Relaxed structures from a DFT study of the intrinsic stacking fault on (111) in a random zinc-blende Ga0.25Al0.75P alloy

They can include metastable forms and reference structures, such as a clean host or a free molecule. Learned potentials proposed many of the starting structures, and made any amorphous part.

The alloy (54 Al, 18 Ga and 72 P atoms), relaxed in r2SCAN:
144
Lattice="11.6093 -6.7027 0 0 13.4053 0 -1.9349 1.1171 18.9808" pbc="T T T"
Ga 7.741 -4.465 0.411
Al 5.806 -1.119 0.408
Al 9.67 -1.117 0.407
Al -0.004 2.235 0.405
Al 3.87 2.233 0.4
Al 7.744 2.23 0.408
Al 1.934 5.59 0.405
Al 5.806 5.591 0.408
Al 9.675 5.585 0.409
Ga 0.001 8.937 0.415
Ga 3.871 8.937 0.414
Al 1.936 12.286 0.406
P 7.744 -4.469 2.786
P 1.936 -1.113 2.785
P 5.809 -1.113 2.787
P 9.668 -1.119 2.787
P -0.007 2.237 2.785
P 3.869 2.235 2.781
P 7.743 2.228 2.788
P 1.934 5.588 2.784
P 5.806 5.586 2.786
P 9.675 5.581 2.788
P -0.003 8.936 2.789
P 3.871 8.938 2.789
Al 5.811 -3.349 3.571
Ga 9.669 -3.348 3.582
Al -0.003 0.001 3.573
Al 3.874 0.003 3.574
Ga 7.741 -0.002 3.586
Al 5.807 3.348 3.572
Ga 9.673 3.347 3.579
Al 1.932 3.352 3.571
Al -0.006 6.7 3.572
Al 3.872 6.703 3.574
Al 7.741 6.702 3.573
Al 1.933 10.057 3.571
P 5.805 -3.353 5.942
P 9.67 -3.35 5.948
P -0.002 0.003 5.945
P 3.87 0.001 5.944
P 7.738 -0.003 5.95
P 5.805 3.349 5.943
P 1.934 3.354 5.943
P 9.673 3.352 5.947
P -0.001 6.704 5.942
P 3.873 6.704 5.946
P 7.737 6.703 5.943
P 1.936 10.056 5.942
Al 3.873 -2.233 6.733
Ga 7.735 -2.236 6.733
Al 1.936 1.12 6.734
Ga 5.805 1.115 6.732
Al 9.673 1.117 6.733
Al -0.003 4.47 6.732
Al 3.873 4.469 6.735
Al 7.737 4.47 6.734
Al 1.937 7.821 6.733
Ga 5.808 7.822 6.737
Al 9.668 7.82 6.734
Al -0.001 11.173 6.733
P 9.674 -5.585 9.103
P 3.871 -2.235 9.103
P 7.739 -2.238 9.102
P 1.934 1.119 9.105
P 5.807 1.117 9.102
P 9.674 1.115 9.104
P 0 4.467 9.104
P 3.874 4.469 9.104
P 7.741 4.467 9.104
P 1.937 7.82 9.103
P 5.808 7.82 9.104
P -0.002 11.172 9.104
Al 1.935 -1.116 9.893
Al 5.805 -1.117 9.89
Al 9.672 -1.121 9.892
Al -0.003 2.234 9.897
Al 3.872 2.233 9.893
Al 7.74 2.233 9.894
Al 1.937 5.585 9.893
Ga 5.81 5.588 9.889
Ga 9.671 5.588 9.892
Al -0.001 8.938 9.893
Al 3.872 8.936 9.893
Ga 7.741 8.934 9.89
P 7.739 -4.466 12.26
P 1.935 -1.115 12.263
P 5.804 -1.114 12.261
P 9.671 -1.118 12.262
P -0.005 2.236 12.266
P 3.867 2.234 12.264
P 7.738 2.231 12.264
P 1.933 5.584 12.264
P 5.804 5.586 12.259
P 9.674 5.585 12.262
P -0.001 8.936 12.264
P 3.872 8.938 12.263
Al 5.804 3.349 13.049
Al 9.673 3.35 13.05
Al 3.87 6.703 13.05
Al 7.74 6.704 13.045
Al 5.808 -3.346 13.052
Ga 9.669 -3.348 13.052
Al 0 0.002 13.052
Ga 3.871 0.001 13.053
Ga 7.738 -0.005 13.053
Al 1.931 3.349 13.054
Al -0.003 6.699 13.054
Al 1.936 10.056 13.052
P 9.673 -3.352 15.42
P 5.808 -3.349 15.421
P 3.87 -0.001 15.42
P 7.74 -0.001 15.42
P 1.934 3.35 15.424
P 5.805 3.351 15.42
P 9.676 3.35 15.421
P 0.002 6.7 15.423
P 3.872 6.702 15.421
P 7.741 6.703 15.418
P 1.937 10.053 15.421
P -0.001 13.404 15.422
Al 9.675 -5.585 16.217
Al 3.871 -2.235 16.216
Ga 7.742 -2.233 16.213
Ga 1.935 1.116 16.212
Al 5.804 1.116 16.212
Al 9.675 1.114 16.217
Ga -0.004 4.465 16.212
Al 3.87 4.467 16.219
Al 7.742 4.467 16.217
Al 1.937 7.819 16.218
Al 5.808 7.823 16.217
Al 0.002 11.168 16.218
P 9.675 -5.586 18.594
P 7.738 -2.233 18.591
P 1.936 1.113 18.591
P 5.803 1.115 18.591
P 9.672 1.119 18.595
P -0.003 4.471 18.591
P 3.874 4.471 18.596
P 7.743 4.468 18.595
P 1.936 7.823 18.595
P 5.807 7.824 18.595
P 0.001 11.167 18.597
P 3.869 11.169 18.595

The alloy (54 Al, 18 Ga and 72 P atoms), relaxed in r2SCAN:
144
Lattice="11.6093 -6.7027 0 0 13.4053 0 0 -2.2342 18.9808" pbc="T T T"
Al 7.744 -4.469 0.406
Al 11.605 -4.467 0.406
Al 1.93 -1.115 0.406
Al 5.805 -1.116 0.403
Al 9.68 -1.121 0.406
Al 3.869 2.239 0.403
Al 7.74 2.238 0.407
Ga 1.936 5.583 0.413
Ga 5.805 5.586 0.415
Ga 9.673 5.587 0.416
Al 0.001 8.936 0.408
Al 3.87 8.935 0.408
P 7.746 -4.465 2.786
P 11.604 -4.469 2.786
P 1.929 -1.115 2.786
P 5.804 -1.116 2.783
P 9.678 -1.124 2.787
P 3.867 2.237 2.783
P 7.741 2.233 2.785
P 1.932 5.584 2.788
P 5.807 5.587 2.79
P 9.678 5.584 2.789
P 0 8.931 2.786
P 3.871 8.94 2.786
Ga 11.605 -6.699 3.581
Ga 9.677 -3.353 3.587
Al 5.81 -3.349 3.573
Al 3.867 0.002 3.572
Al 7.743 -0.004 3.573
Ga 11.608 -0.005 3.578
Al 1.929 3.349 3.572
Al 9.676 3.348 3.573
Al 5.806 3.351 3.573
Al 3.868 6.705 3.571
Al 7.746 6.705 3.573
Al 1.932 10.054 3.574
P 11.606 -6.702 5.948
P 5.806 -3.352 5.943
P 9.673 -3.355 5.95
P 3.869 0.002 5.943
P 7.741 -0.003 5.944
P 11.608 -0.001 5.947
P 1.934 3.352 5.942
P 5.808 3.352 5.945
P 9.673 3.35 5.943
P 3.871 6.703 5.943
P 7.741 6.701 5.943
P 1.934 10.056 5.944
Ga 9.671 -5.588 6.734
Al 3.871 -2.233 6.734
Ga 7.741 -2.237 6.732
Al 1.933 1.118 6.733
Al 5.808 1.117 6.735
Al 9.672 1.118 6.734
Al 0 4.467 6.734
Al 3.872 4.469 6.733
Ga 7.743 4.47 6.737
Al 11.603 4.468 6.734
Al 1.934 7.821 6.733
Al 5.808 7.82 6.734
P 9.673 -5.587 9.102
P 3.868 -2.231 9.105
P 7.74 -2.233 9.102
P 11.607 -2.234 9.104
P 1.934 1.118 9.104
P 5.808 1.119 9.105
P 9.675 1.118 9.104
P 3.87 4.47 9.103
P 7.741 4.47 9.104
P 11.608 4.471 9.103
P 1.932 7.823 9.104
P 5.804 7.821 9.104
Al 7.74 -4.467 9.89
Al 11.606 -4.471 9.892
Al 1.931 -1.116 9.896
Al 5.806 -1.117 9.893
Al 9.673 -1.117 9.894
Al 3.871 2.235 9.893
Ga 7.745 2.238 9.889
Ga 11.605 2.238 9.892
Al 1.933 5.587 9.893
Al 5.806 5.586 9.892
Ga 9.675 5.584 9.89
Al 3.869 8.94 9.894
P 7.74 -4.468 12.262
P 11.607 -4.471 12.262
P 1.932 -1.117 12.265
P 5.803 -1.12 12.264
P 9.674 -1.122 12.264
P 3.87 2.231 12.264
P 7.741 2.232 12.259
P 1.935 5.583 12.264
P 5.808 5.585 12.263
P 9.675 5.587 12.26
P 0.001 8.934 12.262
P 3.871 8.937 12.264
Al 7.739 -0.004 13.05
Al 11.608 -0.003 13.05
Al 5.806 3.35 13.049
Al 9.676 3.352 13.045
Ga 11.605 -6.701 13.052
Ga 5.807 -3.352 13.053
Ga 9.673 -3.357 13.053
Al 3.866 -0.004 13.054
Al 1.933 3.346 13.054
Al 3.871 6.702 13.052
Al 7.744 6.706 13.052
Al 1.935 10.055 13.052
P 5.804 -3.35 15.422
P 9.674 -3.351 15.421
P 0 0 15.419
P 3.868 0.001 15.423
P 7.739 0.001 15.421
P 1.936 3.349 15.423
P 5.807 3.352 15.421
P 9.675 3.353 15.417
P 0 6.703 15.421
P 3.871 6.701 15.422
P 7.743 6.704 15.421
P 1.933 10.056 15.422
Ga 9.679 -5.583 16.21
Ga 3.868 -2.232 16.212
Al 7.738 -2.234 16.213
Ga 1.931 1.116 16.215
Al 5.803 1.119 16.219
Al 9.675 1.12 16.217
Al 0.002 4.465 16.216
Al 3.871 4.464 16.218
Al 7.742 4.468 16.217
Al 11.608 4.47 16.217
Al 1.936 7.821 16.217
Al 5.806 7.82 16.215
P 9.675 -5.586 18.589
P 3.868 -2.232 18.591
P 7.743 -2.233 18.592
P 1.932 1.118 18.593
P 5.805 1.121 18.596
P 9.675 1.12 18.595
P 0.004 4.467 18.594
P 3.871 4.464 18.597
P 7.739 4.466 18.596
P 11.604 4.47 18.594
P 1.936 7.819 18.595
P 5.806 7.817 18.593

The alloy (54 Al, 18 Ga and 72 P atoms), relaxed in r2SCAN:
144
Lattice="11.6093 -6.7027 0 0 13.4053 0 1.9349 1.1171 18.9806" pbc="T T T"
Ga 11.609 -4.465 0.411
Al 5.804 -1.119 0.407
Al 9.677 -1.119 0.408
Al 3.864 2.233 0.403
Al 7.74 2.233 0.404
Al 11.614 2.231 0.408
Al 1.931 5.585 0.407
Al 5.804 5.592 0.409
Al 9.676 5.591 0.407
Ga 3.872 8.938 0.416
Ga 7.743 8.938 0.41
Al 1.936 12.289 0.407
P 11.613 -4.469 2.786
P 5.805 -1.113 2.785
P 9.679 -1.115 2.787
P 3.863 2.236 2.784
P 7.74 2.234 2.783
P 11.613 2.228 2.787
P 1.93 5.583 2.787
P 5.804 5.589 2.787
P 9.676 5.585 2.786
P 3.867 8.937 2.79
P 7.742 8.939 2.786
P 1.935 12.284 2.786
Al 9.681 -3.35 3.572
Al 3.866 0.001 3.574
Al 7.744 0.002 3.574
Ga 11.612 -0.002 3.586
Al 9.678 3.348 3.574
Ga 1.93 3.354 3.581
Al 5.802 3.352 3.571
Al 3.864 6.701 3.573
Al 7.743 6.705 3.574
Al 11.611 6.701 3.572
Ga 1.933 10.051 3.579
Al 5.804 10.057 3.57
P 9.676 -3.353 5.943
P 3.869 0.003 5.945
P 7.741 0.001 5.944
P 11.609 -0.002 5.949
P 9.676 3.35 5.944
P 1.932 3.353 5.947
P 5.804 3.354 5.942
P 3.87 6.704 5.943
P 7.744 6.705 5.946
P 11.608 6.703 5.943
P 1.934 10.055 5.947
P 5.807 10.056 5.942
Al 7.744 -2.233 6.734
Ga 11.606 -2.236 6.733
Al 1.929 1.117 6.734
Al 5.806 1.12 6.734
Ga 9.676 1.115 6.732
Al 3.868 4.47 6.732
Al 7.743 4.469 6.734
Al 11.608 4.47 6.734
Al 1.935 7.82 6.734
Al 5.808 7.821 6.732
Ga 9.679 7.822 6.738
Al 3.87 11.173 6.733
P 7.738 -2.235 9.104
P 11.607 -2.238 9.102
P 1.932 1.117 9.103
P 5.802 1.119 9.105
P 9.674 1.117 9.102
P 3.868 4.467 9.103
P 7.741 4.468 9.104
P 11.609 4.467 9.105
P 1.931 7.818 9.104
P 5.804 7.82 9.103
P 9.675 7.819 9.105
P 3.866 11.172 9.104
Ga 11.609 -4.471 9.891
Al 5.803 -1.116 9.893
Al 9.674 -1.117 9.89
Al 3.865 2.234 9.896
Al 7.74 2.233 9.893
Al 11.607 2.233 9.895
Al 1.931 5.581 9.891
Al 5.805 5.585 9.893
Ga 9.679 5.588 9.889
Al 3.867 8.937 9.893
Al 7.74 8.936 9.893
Ga 1.93 12.291 9.892
P 11.61 -4.466 12.26
P 5.807 -1.115 12.263
P 9.676 -1.115 12.261
P 3.867 2.236 12.265
P 7.739 2.233 12.264
P 11.61 2.231 12.264
P 1.933 5.585 12.261
P 5.806 5.584 12.263
P 9.677 5.586 12.259
P 3.871 8.936 12.263
P 7.745 8.938 12.263
P 1.937 12.288 12.262
Al 7.741 6.703 13.05
Al 11.612 6.704 13.045
Al 1.935 10.052 13.05
Al 9.679 -3.346 13.052
Al 3.871 0.003 13.052
Ga 7.742 0.001 13.053
Ga 11.609 -0.005 13.054
Al 5.802 3.349 13.054
Al 9.675 3.349 13.05
Ga 1.931 3.355 13.052
Al 3.869 6.699 13.053
Al 5.807 10.055 13.051
P 9.677 -3.349 15.422
P 3.867 0 15.422
P 7.737 -0.001 15.421
P 11.608 -0.003 15.421
P 1.932 3.351 15.42
P 5.801 3.351 15.423
P 9.673 3.351 15.421
P 3.871 6.699 15.422
P 7.74 6.702 15.421
P 11.61 6.703 15.418
P 1.936 10.053 15.42
P 5.806 10.052 15.422
Al 7.74 -2.236 16.216
Ga 11.613 -2.235 16.215
Al 1.935 1.12 16.217
Ga 5.803 1.117 16.213
Al 9.672 1.114 16.212
Ga 3.863 4.464 16.214
Al 7.737 4.467 16.218
Al 11.61 4.468 16.216
Al 1.935 7.815 16.214
Al 5.805 7.818 16.218
Al 9.677 7.823 16.217
Al 3.873 11.17 16.218
P 7.741 -2.237 18.595
P 11.61 -2.236 18.593
P 1.936 1.122 18.594
P 5.805 1.115 18.592
P 9.675 1.112 18.591
P 3.865 4.468 18.591
P 7.737 4.472 18.596
P 11.612 4.471 18.594
P 1.934 7.818 18.592
P 5.803 7.822 18.597
P 9.675 7.824 18.595
P 3.874 11.171 18.596

The alloy (54 Al, 18 Ga and 72 P atoms), relaxed in r2SCAN:
144
Lattice="11.6093 -6.7027 0 0 13.4053 0 0 -2.2342 18.9805" pbc="T T T"
Ga 9.675 -5.58 0.396
Al 3.869 -2.237 0.395
Al 7.743 -2.239 0.395
Al 1.931 1.118 0.393
Al 5.804 1.117 0.393
Al 9.677 1.117 0.396
Al 0 4.468 0.395
Al 3.868 4.47 0.396
Al 7.741 4.472 0.397
Al 11.607 4.471 0.398
Ga 1.935 7.819 0.396
Ga 5.806 7.821 0.394
P 9.677 -5.581 2.773
P 3.872 -2.236 2.773
P 7.746 -2.239 2.774
P 11.605 -2.235 2.774
P 1.93 1.117 2.773
P 5.806 1.115 2.773
P 9.678 1.117 2.774
P 3.866 4.466 2.774
P 7.741 4.469 2.774
P 11.607 4.474 2.775
P 1.93 7.819 2.773
P 5.806 7.82 2.772
Ga 11.604 -6.697 3.574
Al 5.81 -3.352 3.566
Ga 9.676 -3.355 3.576
Al 3.867 0 3.566
Al 7.745 -0.005 3.567
Ga 11.608 -0.003 3.571
Al 1.929 3.351 3.568
Al 5.806 3.352 3.567
Al 9.675 3.353 3.569
Al 3.868 6.703 3.562
Al 7.743 6.703 3.565
Al 1.932 10.056 3.565
P 11.604 -6.699 5.949
P 5.809 -3.352 5.945
P 3.869 0.002 5.946
P 7.742 -0.006 5.946
P 11.608 0 5.947
P 1.935 3.352 5.945
P 5.811 3.353 5.947
P 9.67 3.351 5.947
P 3.872 6.705 5.943
P 7.742 6.701 5.946
P 1.933 10.056 5.944
P 9.672 -3.356 5.95
Ga 9.67 -5.588 6.74
Al 3.872 -2.233 6.732
Ga 7.742 -2.238 6.739
Al 11.608 -2.235 6.733
Al 1.932 1.119 6.733
Al 5.809 1.116 6.734
Al 9.671 1.117 6.735
Al 3.873 4.47 6.732
Ga 7.744 4.471 6.745
Al 11.602 4.469 6.732
Al 1.934 7.821 6.732
Al 5.81 7.82 6.734
P 9.673 -5.589 9.106
P 3.868 -2.233 9.104
P 7.741 -2.235 9.106
P 11.607 -2.235 9.103
P 1.934 1.115 9.105
P 5.808 1.117 9.104
P 9.675 1.116 9.105
P 3.871 4.468 9.103
P 7.741 4.468 9.109
P 11.608 4.469 9.103
P 1.932 7.821 9.104
P 5.804 7.818 9.105
Al 7.739 -4.469 9.893
Al 11.607 -4.472 9.893
Al 1.931 -1.117 9.896
Al 5.805 -1.118 9.893
Al 9.674 -1.118 9.896
Al 3.872 2.234 9.893
Ga 7.744 2.236 9.891
Ga 11.605 2.237 9.893
Al 1.933 5.586 9.893
Al 5.805 5.585 9.895
Ga 9.676 5.582 9.893
Al 3.869 8.939 9.894
P 7.74 -4.465 12.264
P 11.607 -4.468 12.263
P 1.932 -1.115 12.266
P 5.803 -1.117 12.264
P 9.674 -1.12 12.265
P 3.87 2.234 12.265
P 7.741 2.235 12.261
P 1.935 5.586 12.263
P 5.808 5.588 12.265
P 9.675 5.589 12.261
P 0.002 8.938 12.262
P 3.871 8.94 12.264
Al 9.676 3.354 13.046
Al -0.001 6.702 13.05
Ga 11.606 -6.698 13.053
Ga 5.806 -3.35 13.055
Ga 9.674 -3.355 13.056
Al 3.866 -0.002 13.055
Al 7.739 -0.002 13.051
Al 1.933 3.349 13.055
Al 5.806 3.352 13.052
Al 3.871 6.705 13.053
Al 7.744 6.708 13.053
Al 1.936 10.057 13.054
P 5.803 -3.352 15.423
P 9.674 -3.353 15.424
P -0.001 -0.001 15.421
P 3.868 -0.001 15.424
P 7.738 -0.001 15.421
P 1.937 3.348 15.424
P 5.807 3.351 15.425
P 9.675 3.351 15.419
P 0.001 6.701 15.421
P 3.871 6.701 15.423
P 7.743 6.704 15.422
P 1.934 10.053 15.425
Ga 9.679 -5.586 16.209
Ga 3.869 -2.233 16.209
Al 7.738 -2.236 16.209
Ga 1.931 1.113 16.209
Al 5.803 1.116 16.214
Al 9.675 1.116 16.21
Al 0.002 4.465 16.211
Al 3.871 4.467 16.214
Al 7.743 4.472 16.212
Al 1.936 7.818 16.214
Al 5.806 7.819 16.211
Al -0.001 11.173 16.212
P 9.676 -5.584 18.578
P 3.868 -2.235 18.58
P 7.741 -2.237 18.58
P 1.934 1.118 18.579
P 5.805 1.12 18.583
P 9.674 1.118 18.581
P 0 4.467 18.581
P 3.871 4.47 18.583
P 7.742 4.471 18.582
P 11.607 4.47 18.581
P 1.933 7.82 18.583
P 5.805 7.821 18.581

The alloy (54 Al, 18 Ga and 72 P atoms), relaxed in r2SCAN:
144
Lattice="11.6093 -6.7027 0 0 13.4053 0 1.9349 1.1171 18.9806" pbc="T T T"
Al 7.74 -2.239 0.394
Al 11.613 -2.235 0.394
Al 1.932 1.12 0.393
Al 5.803 1.116 0.393
Al 9.677 1.116 0.397
Al 3.865 4.468 0.396
Al 7.74 4.47 0.399
Al 11.609 4.466 0.397
Ga 1.933 7.82 0.398
Ga 5.804 7.82 0.394
Ga 9.672 7.823 0.391
Al 3.867 11.167 0.396
P 7.742 -2.236 2.773
P 11.613 -2.232 2.774
P 1.933 1.124 2.773
P 5.805 1.114 2.773
P 9.68 1.113 2.775
P 3.863 4.466 2.774
P 7.741 4.466 2.776
P 11.612 4.468 2.774
P 1.931 7.82 2.775
P 5.803 7.819 2.772
P 9.676 7.821 2.769
P 3.864 11.17 2.774
Al 9.68 -3.353 3.567
Al 3.865 0.002 3.567
Al 7.744 -0.001 3.567
Ga 11.612 -0.002 3.575
Al 9.68 3.346 3.57
Ga 1.93 3.355 3.579
Al 5.801 3.351 3.566
Al 3.866 6.702 3.563
Al 7.742 6.704 3.564
Al 11.61 6.705 3.564
Ga 1.932 10.05 3.572
Al 5.802 10.053 3.565
P 9.678 -3.355 5.947
P 3.868 0.004 5.945
P 7.743 0 5.946
P 11.608 -0.004 5.949
P 9.677 3.345 5.948
P 5.804 3.354 5.945
P 3.87 6.705 5.942
P 7.747 6.706 5.945
P 11.604 6.704 5.944
P 1.932 10.054 5.948
P 5.807 10.056 5.945
P 1.931 3.354 5.953
Al 7.745 -2.234 6.734
Ga 11.605 -2.236 6.74
Al 1.927 1.117 6.734
Al 5.807 1.119 6.733
Ga 9.677 1.113 6.739
Al 3.868 4.471 6.732
Al 7.744 4.469 6.733
Al 11.606 4.47 6.734
Al 1.934 7.819 6.732
Al 5.809 7.821 6.732
Ga 9.679 7.822 6.746
Al 3.869 11.173 6.732
P 7.74 -2.235 9.105
P 11.608 -2.237 9.106
P 1.934 1.118 9.104
P 5.804 1.119 9.104
P 9.676 1.117 9.106
P 3.87 4.469 9.104
P 7.743 4.47 9.104
P 11.611 4.469 9.105
P 1.934 7.819 9.103
P 5.806 7.821 9.103
P 9.677 7.82 9.11
P 3.868 11.173 9.103
Ga 11.612 -4.471 9.893
Al 5.804 -1.115 9.894
Al 9.674 -1.117 9.893
Al 3.866 2.235 9.896
Al 7.741 2.234 9.893
Al 11.61 2.234 9.895
Al 1.933 5.583 9.893
Al 5.807 5.586 9.894
Ga 9.68 5.588 9.892
Al 3.869 8.938 9.892
Al 7.741 8.937 9.895
Ga 1.931 12.292 9.893
P 11.609 -4.467 12.262
P 5.805 -1.116 12.264
P 9.674 -1.116 12.264
P 3.865 2.235 12.265
P 7.737 2.232 12.264
P 11.608 2.23 12.264
P 1.931 5.584 12.263
P 5.804 5.583 12.265
P 9.674 5.585 12.261
P 3.869 8.935 12.263
P 7.742 8.937 12.265
P 1.935 12.287 12.263
Al 11.61 6.704 13.047
Al 1.933 10.051 13.05
Al 9.678 -3.347 13.053
Al 3.87 0.002 13.054
Ga 7.74 0 13.055
Ga 11.608 -0.005 13.056
Al 5.8 3.348 13.055
Al 9.673 3.348 13.051
Ga 1.931 3.354 13.053
Al 3.867 6.699 13.054
Al 7.74 6.702 13.052
Al 5.805 10.055 13.052
P 9.679 -3.348 15.423
P 3.87 0.001 15.425
P 7.739 0.001 15.423
P 11.61 0 15.424
P 1.935 3.352 15.421
P 5.804 3.352 15.424
P 9.674 3.353 15.421
P 3.873 6.701 15.424
P 7.742 6.704 15.425
P 11.611 6.705 15.42
P 1.937 10.054 15.421
P 5.807 10.054 15.422
Al 7.741 -2.234 16.211
Ga 11.615 -2.233 16.209
Al 1.935 1.12 16.212
Ga 5.804 1.119 16.21
Al 9.674 1.117 16.208
Ga 3.867 4.466 16.208
Al 7.739 4.468 16.214
Al 11.61 4.469 16.211
Al 1.938 7.818 16.211
Al 5.806 7.82 16.214
Al 9.678 7.824 16.212
Al 3.872 11.17 16.213
P 7.739 -2.234 18.581
P 11.611 -2.232 18.578
P 1.933 1.116 18.581
P 5.802 1.114 18.58
P 9.675 1.114 18.58
P 3.869 4.468 18.578
P 7.738 4.471 18.584
P 11.608 4.468 18.582
P 1.935 7.818 18.581
P 5.804 7.82 18.584
P 9.673 7.82 18.582
P 3.868 11.17 18.582

The alloy (54 Al, 18 Ga and 72 P atoms), relaxed in r2SCAN:
144
Lattice="11.6093 -6.7027 0 0 13.4053 0 -1.9349 1.1171 18.9807" pbc="T T T"
Ga 9.672 -5.58 0.394
Al 7.743 -2.237 0.396
Al 1.934 1.118 0.392
Al 5.807 1.115 0.394
Al 9.673 1.118 0.397
Al 0 4.465 0.394
Al 3.869 4.469 0.396
Al 7.742 4.469 0.399
Ga 1.937 7.819 0.394
Ga 5.807 7.821 0.393
Al -0.003 11.169 0.397
Al 3.871 11.168 0.395
P 9.673 -5.58 2.772
P 3.872 -2.234 2.774
P 7.744 -2.232 2.775
P 1.937 1.116 2.772
P 5.809 1.113 2.774
P 9.669 1.117 2.776
P -0.005 4.465 2.773
P 3.87 4.467 2.774
P 7.743 4.469 2.775
P 1.933 7.818 2.772
P 5.807 7.822 2.77
P -0.006 11.168 2.775
Al 5.81 -3.351 3.567
Ga 9.67 -3.35 3.575
Al -0.003 0.001 3.563
Al 3.874 0 3.567
Ga 7.74 -0.003 3.578
Al 5.809 3.347 3.568
Ga 9.671 3.348 3.576
Al 1.932 3.351 3.567
Al -0.004 6.701 3.564
Al 3.873 6.704 3.563
Al 7.74 6.706 3.563
Al 1.933 10.053 3.564
P 9.67 -3.349 5.95
P -0.003 0.004 5.943
P 3.873 0 5.946
P 5.806 3.346 5.946
P 1.934 3.354 5.946
P 0.001 6.703 5.942
P 3.877 6.706 5.945
P 7.735 6.704 5.943
P 1.937 10.055 5.944
P 5.807 10.051 5.947
P 7.737 -0.004 5.951
P 9.672 3.352 5.951
Al 3.874 -2.234 6.734
Ga 7.736 -2.237 6.74
Al 1.936 1.119 6.733
Ga 5.806 1.114 6.739
Al 9.674 1.115 6.733
Al -0.003 4.47 6.733
Al 3.874 4.469 6.733
Al 7.736 4.471 6.734
Al 1.938 7.82 6.732
Ga 5.809 7.823 6.746
Al 9.667 7.82 6.733
Al -0.001 11.173 6.732
P 9.672 -5.584 9.103
P 3.869 -2.235 9.104
P 7.737 -2.237 9.106
P 1.932 1.119 9.105
P 5.805 1.117 9.106
P 9.672 1.116 9.104
P -0.001 4.468 9.104
P 3.872 4.47 9.104
P 7.74 4.469 9.105
P 1.935 7.821 9.103
P 5.806 7.82 9.11
P -0.003 11.174 9.103
Al 1.933 -1.115 9.894
Al 5.803 -1.117 9.893
Al 9.672 -1.12 9.893
Al -0.005 2.235 9.897
Al 3.87 2.234 9.893
Al 7.739 2.234 9.895
Al 1.936 5.586 9.894
Ga 5.809 5.588 9.892
Ga 9.67 5.589 9.893
Al -0.002 8.938 9.892
Al 3.87 8.937 9.895
Ga 7.741 8.934 9.893
P 7.742 -4.467 12.262
P 1.937 -1.116 12.264
P 5.806 -1.116 12.263
P 9.673 -1.119 12.263
P -0.002 2.235 12.266
P 3.869 2.232 12.264
P 7.741 2.23 12.264
P 1.936 5.583 12.265
P 5.807 5.585 12.261
P 9.677 5.584 12.263
P 0.002 8.935 12.263
P 3.874 8.937 12.265
Al 7.742 6.704 13.047
Al 5.81 -3.347 13.053
Ga 9.672 -3.348 13.054
Al 0.001 0.002 13.054
Ga 3.872 0 13.054
Ga 7.739 -0.005 13.056
Al 1.932 3.348 13.055
Al 5.805 3.348 13.05
Al 9.675 3.349 13.05
Al -0.001 6.699 13.055
Al 3.872 6.702 13.052
Al 1.937 10.055 13.052
P 9.672 -3.351 15.421
P 5.807 -3.348 15.422
P -0.002 0.002 15.425
P 3.867 0.001 15.422
P 7.738 0 15.424
P 1.932 3.352 15.424
P 5.802 3.352 15.421
P 9.674 3.352 15.421
P 0 6.701 15.425
P 3.87 6.704 15.425
P 7.74 6.705 15.42
P 1.935 10.054 15.423
Al 9.673 -5.583 16.214
Al 3.87 -2.234 16.211
Ga 7.743 -2.233 16.209
Ga 1.934 1.119 16.209
Al 5.802 1.117 16.208
Al 9.675 1.115 16.212
Ga -0.005 4.466 16.209
Al 3.867 4.468 16.214
Al 7.739 4.469 16.21
Al 1.935 7.82 16.213
Al 5.807 7.824 16.213
Al 0.001 11.171 16.213
P 3.872 -2.233 18.58
P 7.741 -2.234 18.578
P 1.935 1.115 18.58
P 5.807 1.114 18.579
P 9.674 1.115 18.582
P 0 4.469 18.579
P 3.871 4.47 18.583
P 7.739 4.468 18.581
P 1.937 7.82 18.583
P 5.806 7.82 18.582
P 9.673 7.819 18.583
P 0 11.172 18.583
